Relaxed crystal structures

AuHfTiO5 (Pmmn), relaxed in r2SCAN+U:
{"group": "Pmmn", "origin": 2, "cell": {"a": 3.332, "b": 5.228, "c": 10.65}, "sites": [["Au", "2a", 0.25, 0.25, 0.2418], ["Hf", "2a", 0.25, 0.25, 0.5767], ["Ti", "2a", 0.25, 0.25, 0.9305], ["O", "2a", 0.25, 0.25, 0.7624], ["O", "4e", 0.25, -0.0006, 0.0833], ["O", "4e", 0.25, 0.005, 0.4089]]}

AuHfTiO5 (Cmmm), relaxed in r2SCAN+U:
{"group": "Cmmm", "cell": {"a": 6.629, "b": 19.875, "c": 3.108}, "sites": [["Au", "2a", 0, 0, 0], ["Au", "2c", 0.5, 0, 0.5], ["Hf", "4i", 0, 0.3291, 0], ["Ti", "4j", 0, 0.161, 0.5], ["O", "4i", 0, 0.1013, 0], ["O", "4i", 0, 0.2262, 0], ["O", "4i", 0, 0.4366, 0], ["O", "8q", 0.2036, 0.3345, 0.5]]}

AuHfTiO5 (Cmm2), relaxed in r2SCAN+U:
{"group": "Cmm2", "cell": {"a": 6.666, "b": 19.867, "c": 6.199}, "sites": [["Au", "2a", 0, 0, 0], ["Au", "2a", 0, 0, 0.5169], ["Au", "2b", 0, 0.5, 0.2613], ["Au", "2b", 0, 0.5, 0.7569], ["Hf", "4e", 0, 0.332, 0.0062], ["Ti", "4e", 0, 0.3292, 0.5136], ["Hf", "4e", 0, 0.1634, 0.2615], ["Ti", "4e", 0, 0.1634, 0.7563], ["O", "4e", 0, 0.1012, 0.9947], ["O", "4e", 0, 0.1009, 0.5251], ["O", "4e", 0, 0.2288, 0.9985], ["O", "4e", 0, 0.2325, 0.5194], ["O", "4e", 0, 0.4369, 0.0091], ["O", "4e", 0, 0.4355, 0.5091], ["O", "8f", 0.1906, 0.3335, 0.2714], ["O", "8f", 0.1969, 0.3347, 0.7467]]}

HfTiO4 (P-421m), relaxed in r2SCAN+U:
{"group": "P-42_1m", "cell": {"a": 4.717, "c": 6.195}, "sites": [["Hf", "2c", 0, 0.5, 0.129], ["Ti", "2c", 0, 0.5, 0.6193], ["O", "4e", 0.1904, 0.6904, 0.8629], ["O", "4e", 0.199, 0.699, 0.3875]]}

AuHfTiO5 (P-1), relaxed in r2SCAN+U:
{"group": "P-1", "cell": {"a": 7.348, "b": 6.2, "c": 10.444, "alpha": 90.07, "beta": 73.51, "gamma": 65.25}, "sites": [["Au", "1b", 0, 0, 0.5], ["Au", "1g", 0, 0.5, 0.5], ["Au", "1f", 0.5, 0, 0.5], ["Au", "1h", 0.5, 0.5, 0.5], ["Hf", "2i", 0.1713, 0.1631, 0.1635], ["Ti", "2i", 0.1758, 0.6571, 0.1594], ["Ti", "2i", 0.6761, 0.1614, 0.1708], ["Hf", "2i", 0.6622, 0.6676, 0.1765], ["O", "2i", 0.0679, 0.2161, 0.3746], ["O", "2i", 0.0632, 0.7182, 0.3703], ["O", "2i", 0.6123, 0.4249, 0.2981], ["O", "2i", 0.5923, 0.9718, 0.2981], ["O", "2i", 0.9681, 0.0059, 0.1668], ["O", "2i", 0.3541, 0.8082, 0.1735], ["O", "2i", 0.3632, 0.3343, 0.1648], ["O", "2i", -0.0246, 0.5223, 0.1694], ["O", "2i", 0.7379, 0.3745, 0.0358], ["O", "2i", 0.7195, 0.8978, 0.042]]}

AuHfTiO5 (P-1), relaxed in r2SCAN+U:
{"group": "P-1", "cell": {"a": 6.73, "b": 3.139, "c": 9.361, "alpha": 88.88, "beta": 85.01, "gamma": 90.36}, "sites": [["Au", "1b", 0, 0, 0.5], ["Au", "1f", 0.5, 0, 0.5], ["Ti", "2i", 0.2382, 0.9292, 0.183], ["Hf", "2i", 0.7336, 0.4974, 0.1706], ["O", "2i", 0.2656, 0.9677, 0.3851], ["O", "2i", 0.6781, 0.9877, 0.3181], ["O", "2i", 0.4209, 0.4879, 0.1602], ["O", "2i", 0.0389, 0.4986, 0.1924], ["O", "2i", 0.7623, 1.0051, 0.0315]]}

AuHfTiO5 (P2/m), relaxed in r2SCAN+U:
{"group": "P2/m", "cell": {"a": 6.651, "b": 3.099, "c": 49.246, "beta": 94.12}, "sites": [["Au", "1c", 0, 0, 0.5], ["Au", "1h", 0.5, 0.5, 0.5], ["Au", "2n", 0.4979, 0.5, 0.3743], ["Au", "2m", 0.4864, 0, 0.4376], ["Au", "2m", 0.9876, 0, 0.3725], ["Au", "2n", 0.9899, 0.5, 0.4363], ["Hf", "2m", 0.268, 0, 0.0339], ["Hf", "2m", 0.8044, 0, 0.1025], ["Hf", "2m", 0.3403, 0, 0.17], ["Hf", "2m", 0.8772, 0, 0.2391], ["Hf", "2m", 0.4122, 0, 0.3058], ["Ti", "2n", 0.7682, 0.5, 0.0343], ["Ti", "2n", 0.3042, 0.5, 0.102], ["Ti", "2n", 0.8407, 0.5, 0.1707], ["Ti", "2n", 0.3766, 0.5, 0.238], ["Ti", "2n", 0.913, 0.5, 0.3075], ["O", "2n", 0.0634, 0.5, 0.0341], ["O", "2n", 0.4728, 0.5, 0.0341], ["O", "2n", 0.5995, 0.5, 0.1022], ["O", "2n", 1.0091, 0.5, 0.1022], ["O", "2n", 0.136, 0.5, 0.1704], ["O", "2n", 0.5451, 0.5, 0.1704], ["O", "2n", 0.6718, 0.5, 0.2386], ["O", "2n", 0.0819, 0.5, 0.2385], ["O", "2n", 0.2101, 0.5, 0.3073], ["O", "2n", 0.6165, 0.5, 0.3067], ["O", "2m", 0.7545, 0, 0.0087], ["O", "2m", 0.7818, 0, 0.0597], ["O", "2m", 0.8271, 0, 0.145], ["O", "2m", 0.8541, 0, 0.1961], ["O", "2m", 0.9005, 0, 0.2814], ["O", "2m", 0.9247, 0, 0.3319], ["O", "2m", 0.2906, 0, 0.0766], ["O", "2m", 0.3178, 0, 0.1276], ["O", "2m", 0.3634, 0, 0.2129], ["O", "2m", 0.3898, 0, 0.2638], ["O", "2m", 0.4386, 0, 0.3492], ["O", "2m", 0.5716, 0, 0.3994], ["O", "2m", 0.4041, 0, 0.476], ["O", "2m", 0.0659, 0, 0.4126], ["O", "2m", 0.9136, 0, 0.46]]}

AuHfTiO5 (P1), relaxed in r2SCAN+U:
{"group": "P1", "cell": {"a": 7.369, "b": 6.194, "c": 19.672, "alpha": 90.02, "beta": 89.98, "gamma": 65.16}, "sites": [["Hf", "1a", 0, 0, 0], ["Ti", "1a", -0.005, 0.4993, 0.003], ["Hf", "1a", 0.5011, 0.002, -0.003], ["Ti", "1a", 0.4893, 0.5073, -0.0021], ["Hf", "1a", 0.5007, 0.7531, 0.1677], ["Ti", "1a", 0.4923, 0.264, 0.1656], ["Hf", "1a", 0.0009, 0.2521, 0.1697], ["Ti", "1a", -0.0127, 0.7634, 0.1711], ["Hf", "1a", 0.0024, 0.5026, 0.3395], ["Ti", "1a", 0.0109, 0.0049, 0.3414], ["Hf", "1a", 0.5023, 0.502, 0.3376], ["Ti", "1a", 0.5155, 0, 0.3357], ["Hf", "1a", 0.4968, 0.2528, 0.5072], ["Ti", "1a", 0.4966, 0.7607, 0.5041], ["Hf", "1a", 0.0006, 0.7537, 0.5101], ["Ti", "1a", -0.0104, 0.2578, 0.5091], ["O", "1a", 0.1916, 0.168, -0.0004], ["O", "1a", 0.2005, 0.6389, -0.0006], ["O", "1a", 0.8063, 0.3605, 0.0001], ["O", "1a", 0.8106, 0.8333, -0.0041], ["O", "1a", 0.4955, 0.7447, 0.0635], ["O", "1a", 0.5077, 0.2567, 0.0666], ["O", "1a", 0.4904, 0.7412, 0.9335], ["O", "1a", 0.5096, 0.2637, 0.9345], ["O", "1a", 0.7025, 0.9103, 0.1668], ["O", "1a", 0.6919, 0.3939, 0.1712], ["O", "1a", 0.3102, 0.1103, 0.1666], ["O", "1a", 0.3054, 0.5854, 0.1703], ["O", "1a", 0.0092, 0.9853, 0.1045], ["O", "1a", -0.0059, 0.5141, 0.1013], ["O", "1a", 0.0065, 0.9845, 0.236], ["O", "1a", -0.0045, 0.5177, 0.234], ["O", "1a", 0.1929, 0.6692, 0.3403], ["O", "1a", 0.1976, 0.1396, 0.3365], ["O", "1a", 0.8003, 0.8615, 0.3404], ["O", "1a", 0.8113, 0.3344, 0.3361], ["O", "1a", 0.4967, 0.2397, 0.2711], ["O", "1a", 0.5075, 0.7618, 0.2731], ["O", "1a", 0.492, 0.2444, 0.4026], ["O", "1a", 0.508, 0.757, 0.4059], ["O", "1a", 0.6995, 0.4099, 0.5056], ["O", "1a", 0.692, 0.8958, 0.5096], ["O", "1a", 0.311, 0.6111, 0.5091], ["O", "1a", 0.3051, 0.0833, 0.509], ["O", "1a", 0.0091, 0.488, 0.4437], ["O", "1a", -0.0034, 0.0124, 0.4404], ["O", "1a", 0.0077, 0.4825, 0.573], ["O", "1a", -0.0104, 0.024, 0.5731], ["O", "1a", 0.5004, 0.2508, 0.613], ["O", "1a", 0.5079, 0.7463, 0.6103], ["O", "1a", 0.0044, -0.0012, 0.8943], ["O", "1a", 0.0066, 0.497, 0.8967], ["O", "1a", 0.6274, 0.1867, 0.7352], ["O", "1a", 0.6315, 0.6855, 0.7349], ["O", "1a", 0.1287, 0.9357, 0.7714], ["O", "1a", 0.1307, 0.4356, 0.7723], ["Au", "1a", 0.5585, 0.9701, 0.6737], ["Au", "1a", 0.5594, 0.4724, 0.6737], ["Au", "1a", 0.559, 0.2267, 0.8338], ["Au", "1a", 0.5546, 0.7192, 0.8334], ["Au", "1a", 0.0536, 0.979, 0.6731], ["Au", "1a", 0.0586, 0.4668, 0.6737], ["Au", "1a", 0.0599, 0.2219, 0.8333], ["Au", "1a", 0.0595, 0.7196, 0.8334]]}

AuHfTiO5 (P21/c), relaxed in r2SCAN+U:
{"group": "P2_1/c", "cell": {"a": 10.377, "b": 5.208, "c": 7.389, "beta": 85.57}, "sites": [["Au", "4e", 0.4525, 0.7821, 0.0445], ["Ti", "4e", 0.2267, 0.2385, 0.0816], ["Hf", "4e", 0.1217, 0.7453, 0.2959], ["O", "4e", 0.2952, 0.9281, 0.1842], ["O", "4e", 0.1416, 0.5664, 0.0351], ["O", "4e", 0.2132, 0.4044, 0.3526], ["O", "4e", 0.0575, 0.0794, 0.1741], ["O", "4e", 0.3947, 0.3906, 0.0759]]}

AuHf2O5 (P21/c), relaxed in r2SCAN+U:
{"group": "P2_1/c", "cell": {"a": 10.698, "b": 5.339, "c": 7.571, "beta": 84.07}, "sites": [["Au", "4e", 0.4516, 0.7821, 0.0429], ["Hf", "4e", 0.2252, 0.2471, 0.0718], ["Hf", "4e", 0.1193, 0.7484, 0.2838], ["O", "4e", 0.2927, 0.9221, 0.1771], ["O", "4e", 0.137, 0.5841, 0.0226], ["O", "4e", 0.2068, 0.4168, 0.3337], ["O", "4e", 0.0542, 0.0807, 0.1759], ["O", "4e", 0.4001, 0.3946, 0.0737]]}

AuHfTiO5 (P21/c), relaxed in r2SCAN+U:
{"group": "P2_1/c", "cell": {"a": 12.263, "b": 5.326, "c": 14.864, "beta": 122.33}, "sites": [["Au", "4e", 0.4547, 0.8908, 0.1244], ["Au", "4e", 0.4529, 0.6736, 0.8715], ["Hf", "4e", 0.1303, 0.8545, 0.0861], ["Hf", "4e", 0.1214, 0.6371, 0.8254], ["Ti", "4e", 0.2278, 0.3505, 0.0347], ["Ti", "4e", 0.2285, 0.1326, 0.7834], ["O", "4e", 0.0637, 0.1842, 0.991], ["O", "4e", 0.1413, 0.6717, 0.9686], ["O", "4e", 0.2967, 0.823, 0.8641], ["O", "4e", 0.2176, 0.305, 0.9069], ["O", "4e", 0.2081, 0.5132, 0.159], ["O", "4e", 0.2983, 0.0415, 0.1125], ["O", "4e", 0.1464, 0.4532, 0.7136], ["O", "4e", 0.0597, 0.9791, 0.7504], ["O", "4e", 0.3989, 0.5048, 0.1189], ["O", "4e", 0.3937, 0.2856, 0.857]]}

AuHfTiO5 (Pbcn), relaxed in r2SCAN+U:
{"group": "Pbcn", "cell": {"a": 5.161, "b": 7.395, "c": 21.248}, "sites": [["Au", "8d", 0.779, 0.1571, 0.225], ["Ti", "8d", 0.24, 0.1054, 0.1122], ["Hf", "8d", 0.7443, 0.3155, 0.058], ["O", "8d", 0.9296, 0.2258, 0.1424], ["O", "8d", 0.5633, 0.0552, 0.0682], ["O", "8d", 0.4086, 0.3765, 0.1063], ["O", "8d", 0.076, 0.1777, 0.029], ["O", "8d", 0.3919, 0.0978, 0.1941]]}

AuHfTiO5 (P21/c), relaxed in r2SCAN+U:
{"group": "P2_1/c", "cell": {"a": 21.419, "b": 5.138, "c": 7.344, "beta": 95.53}, "sites": [["Au", "4e", 0.3939, 0.7775, 0.6994], ["Au", "4e", 0.443, 0.2228, 0.7139], ["Hf", "4e", 0.1117, 0.2587, 0.1218], ["Hf", "4e", 0.225, 0.7401, 0.7973], ["Ti", "4e", 0.0541, 0.7587, 0.3169], ["Ti", "4e", 0.2814, 0.2394, 0.6021], ["O", "4e", 0.1387, 0.9341, 0.2761], ["O", "4e", 0.1017, 0.4438, 0.382], ["O", "4e", 0.0624, 0.6005, 0.0525], ["O", "4e", 0.0243, 0.0884, 0.1906], ["O", "4e", 0.3102, 0.9257, 0.7307], ["O", "4e", 0.2359, 0.5596, 0.5379], ["O", "4e", 0.2752, 0.4072, 0.8677], ["O", "4e", 0.1976, 0.0687, 0.6441], ["O", "4e", 0.3632, 0.3856, 0.6149], ["O", "4e", 0.4753, 0.6003, 0.6666]]}

HfTiO4 (P21/c), relaxed in r2SCAN+U:
{"group": "P2_1/c", "cell": {"a": 7.297, "b": 5.026, "c": 7.146, "beta": 97.08}, "sites": [["Ti", "4e", 0.3499, 0.236, 0.182], ["Hf", "4e", 0.1505, 0.7179, 0.3798], ["O", "4e", 0.4199, 0.8959, 0.3133], ["O", "4e", 0.184, 0.5238, 0.1037], ["O", "4e", 0.3226, 0.3965, 0.4307], ["O", "4e", 0.0926, 0.0121, 0.1739]]}

AuHfTiO5 (Pbcn), relaxed in HSE06:
{"group": "Pbcn", "cell": {"a": 5.145, "b": 7.45, "c": 21.146}, "sites": [["Au", "8d", 0.779, 0.1569, 0.2251], ["Ti", "8d", 0.2388, 0.1016, 0.1121], ["Hf", "8d", 0.7476, 0.3147, 0.0586], ["O", "8d", 0.9311, 0.2234, 0.1427], ["O", "8d", 0.5634, 0.056, 0.0687], ["O", "8d", 0.4094, 0.3795, 0.1062], ["O", "8d", 0.0801, 0.179, 0.0291], ["O", "8d", 0.3924, 0.1019, 0.1938]]}

AuHfTiO5 (P-1), relaxed in HSE06:
{"group": "P-1", "cell": {"a": 7.372, "b": 6.176, "c": 10.433, "alpha": 90.14, "beta": 73.3, "gamma": 65.61}, "sites": [["Au", "1b", 0, 0, 0.5], ["Au", "1g", 0, 0.5, 0.5], ["Au", "1f", 0.5, 0, 0.5], ["Au", "1h", 0.5, 0.5, 0.5], ["Hf", "2i", 0.1706, 0.1627, 0.164], ["Ti", "2i", 0.1805, 0.6497, 0.1594], ["Ti", "2i", 0.6861, 0.156, 0.1715], ["Hf", "2i", 0.6621, 0.6675, 0.1749], ["O", "2i", 0.0667, 0.2167, 0.3756], ["O", "2i", 0.0626, 0.7185, 0.3712], ["O", "2i", 0.6113, 0.4252, 0.2974], ["O", "2i", 0.592, 0.9727, 0.2974], ["O", "2i", 0.9657, 0.0079, 0.168], ["O", "2i", 0.353, 0.8079, 0.1734], ["O", "2i", 0.3591, 0.3381, 0.1644], ["O", "2i", 0.9755, 0.5227, 0.1687], ["O", "2i", 0.7387, 0.3716, 0.0353], ["O", "2i", 0.7195, 0.9007, 0.0422]]}
